Relaxed surfaces of MgTe (Fm-3m)

Miller indices refer to the conventional cell with roughly a = 5.9 Å. A slab's termination, or an adsorbate's site, needn't be the most stable one. Unless it was free, the lattice is the bulk crystal's, which may come from another functional.

A (100) slab (3 Mg and 3 Te atoms), relaxed in r2SCAN+rVV10:
6
Lattice="4.1902 0 0 0 4.1902 0 0 0 20.2458" pbc="T T F"
Te 0 0 7.08
Mg 2.095 2.095 7.305
Mg 0 0 10.123
Te 2.095 2.095 10.123
Mg 2.095 2.095 12.941
Te 0 0 13.166

A (100) slab with O added as an adsorbate (6 Mg, 1 O and 6 Te atoms), relaxed in r2SCAN+rVV10 with the first 8 atoms held:
13
Lattice="4.1902 4.1902 0 -4.1902 4.1902 0 0 0 20.2458" pbc="T T F"
Te 0 0 5.83
Te 0 4.19 5.83
Mg -2.095 2.095 6.055
Mg 2.095 2.095 6.055
Mg 0 0 8.873
Te -2.095 2.095 8.873
Te 2.095 2.095 8.873
Mg 0 4.19 8.873
Mg 1.685 2.444 11.699
Mg -1.667 2.455 11.701
Te 0.011 4.774 11.85
Te 0.007 7.923 12.007
O 0.005 1.597 12.145

A (100) slab with S added as an adsorbate (6 Mg, 1 S and 6 Te atoms), relaxed in r2SCAN+rVV10 with the first 8 atoms held:
13
Lattice="4.1902 4.1902 0 -4.1902 4.1902 0 0 0 20.2458" pbc="T T F"
Te 0 0 5.83
Te 0 4.19 5.83
Mg -2.095 2.095 6.055
Mg 2.095 2.095 6.055
Mg 0 0 8.873
Te -2.095 2.095 8.873
Te 2.095 2.095 8.873
Mg 0 4.19 8.873
Te -0.014 4.588 11.666
Mg -1.767 2.277 11.782
Mg 1.765 2.305 11.775
Te 0.005 7.711 12.25
S 0.008 1.574 13.264

A (100) slab (6 Mg and 6 Te atoms), relaxed in r2SCAN+rVV10 with the first 8 atoms held:
12
Lattice="4.1902 4.1902 0 -4.1902 4.1902 0 0 0 20.2458" pbc="T T F"
Te 0 0 5.83
Te 0 4.19 5.83
Mg -2.095 2.095 6.055
Mg 2.095 2.095 6.055
Mg 0 0 8.873
Te -2.095 2.095 8.873
Te 2.095 2.095 8.873
Mg 0 4.19 8.873
Mg -2.094 2.097 11.693
Mg 2.095 2.097 11.693
Te 0 0 11.921
Te 0 4.192 11.923
